Relaxed point defects in NbS3 (P-1)

Each is one defect in a periodic cell, named by the atoms that it adds and removes. Nearby atoms may have rearranged, and its site needn't be the most stable one. Unless it was free, the lattice is the bulk crystal's, which may come from another functional.

Li in place of one Nb atom (LiNb15S48, charge -4), loosely relaxed in HSE06:
64
Lattice="-1.1456 6.7321 9.1206 -1.143 -6.777 9.1034 9.9891 6.7526 0.0023" pbc="T T T"
S 9.655 5.814 1.703
S 4.682 2.535 1.765
Li 0.692 0.876 3.052
Nb 5.681 4.386 3.24
S 3.273 0.789 3.998
S 8.076 7.545 4.01
S 8.185 4.245 4.189
S 3.179 4.265 4.181
S 0.701 -0.798 4.947
S 0.688 2.49 4.916
S 5.708 2.49 4.961
S 5.653 5.937 5.138
Nb 3.107 2.309 5.907
Nb 8.139 2.357 5.93
Nb 8.257 9.061 5.915
Nb 3.105 -0.618 5.958
Nb 3.208 6.08 5.988
Nb 8.272 6.138 5.96
S -0.782 -2.57 7.375
S 2.181 -2.571 7.393
S 4.171 4.15 7.396
S -0.785 4.227 7.397
S 2.18 4.225 7.414
S 7.218 4.254 7.424
S 7.214 10.91 7.425
S -0.373 0.864 7.523
S 1.771 0.862 7.532
S 4.323 0.866 7.467
S 7.045 7.616 7.475
S 7.131 0.857 7.667
S 2.241 7.619 7.694
S 4.268 7.616 7.652
S 5.471 5.838 10.549
S 3.509 -0.91 10.61
S 5.505 -0.901 10.571
S 0.49 -0.838 10.621
S 0.524 5.617 10.624
S 0.545 -4.05 10.71
S 8.513 2.711 10.74
S 3.475 5.864 10.672
S 8.489 5.911 10.692
S 8.554 9.267 10.715
S 0.56 2.463 10.775
S 3.542 2.524 10.841
S 5.534 2.506 10.874
S 5.532 9.272 10.858
Nb -0.458 -2.406 12.339
Nb 4.515 0.632 12.298
Nb -0.472 0.756 12.285
Nb 4.549 7.387 12.311
Nb -0.453 4.142 12.38
Nb 4.533 4.36 12.356
S 2.014 0.767 13.126
S 7.051 7.529 13.132
S 2.042 4.223 13.31
S 7.036 4.242 13.294
S 4.508 2.465 14.071
S -0.455 -0.794 14.239
S -0.455 2.434 14.195
S 4.568 5.916 14.254
Nb 2.084 2.332 15.042
Nb 7.019 6.06 15.096
S 3.027 4.221 16.518
S -1.985 0.846 16.782

Li in place of one Nb atom (LiNb15S48, charge -3, atomic moments summing to 0.8 μB), loosely relaxed in HSE06:
64
Lattice="-1.1456 6.7321 9.1206 -1.143 -6.777 9.1034 9.9891 6.7526 0.0023" pbc="T T T"
S 9.656 5.823 1.716
S 4.678 2.533 1.765
Li 0.708 0.889 3.063
Nb 5.681 4.379 3.24
S 3.257 0.784 4
S 8.102 7.546 4.047
S 8.185 4.229 4.172
S 3.181 4.263 4.183
S 0.67 2.5 4.92
S 0.687 -0.817 4.954
S 5.702 2.485 4.965
S 5.671 5.921 5.148
Nb 3.109 2.309 5.907
Nb 8.141 2.354 5.926
Nb 8.236 9.142 5.923
Nb 3.106 -0.628 5.958
Nb 3.206 6.074 5.994
Nb 8.259 6.052 5.975
S -0.781 -2.589 7.408
S 2.181 -2.572 7.399
S -0.38 0.857 7.447
S 4.17 4.144 7.4
S -0.786 4.235 7.426
S 2.179 4.215 7.416
S 7.215 4.231 7.441
S 7.024 7.617 7.392
S 7.209 10.928 7.448
S 1.762 0.857 7.507
S 4.312 0.864 7.477
S 7.126 0.855 7.659
S 2.228 7.613 7.697
S 4.249 7.61 7.665
S 5.461 5.835 10.547
S 3.522 -0.902 10.619
S 5.519 -0.902 10.584
S 0.492 -0.84 10.624
S 0.521 5.609 10.619
S 0.537 -4.071 10.724
S 8.505 2.721 10.731
S 3.462 5.863 10.677
S 8.487 5.922 10.697
S 8.562 9.258 10.702
S 0.571 2.454 10.774
S 3.555 2.514 10.848
S 5.548 2.497 10.889
S 5.528 9.266 10.857
Nb -0.457 -2.411 12.335
Nb 4.528 0.629 12.315
Nb -0.467 0.762 12.289
Nb 4.54 7.385 12.312
Nb -0.448 4.128 12.37
Nb 4.526 4.359 12.354
S 2.027 0.764 13.135
S 7.047 7.528 13.131
S 2.043 4.216 13.313
S 7.034 4.252 13.278
S 4.525 2.472 14.078
S -0.455 -0.798 14.237
S -0.454 2.429 14.197
S 4.562 5.914 14.256
Nb 2.082 2.328 15.051
Nb 7.019 6.057 15.093
S 3.027 4.219 16.523
S -1.989 0.841 16.775
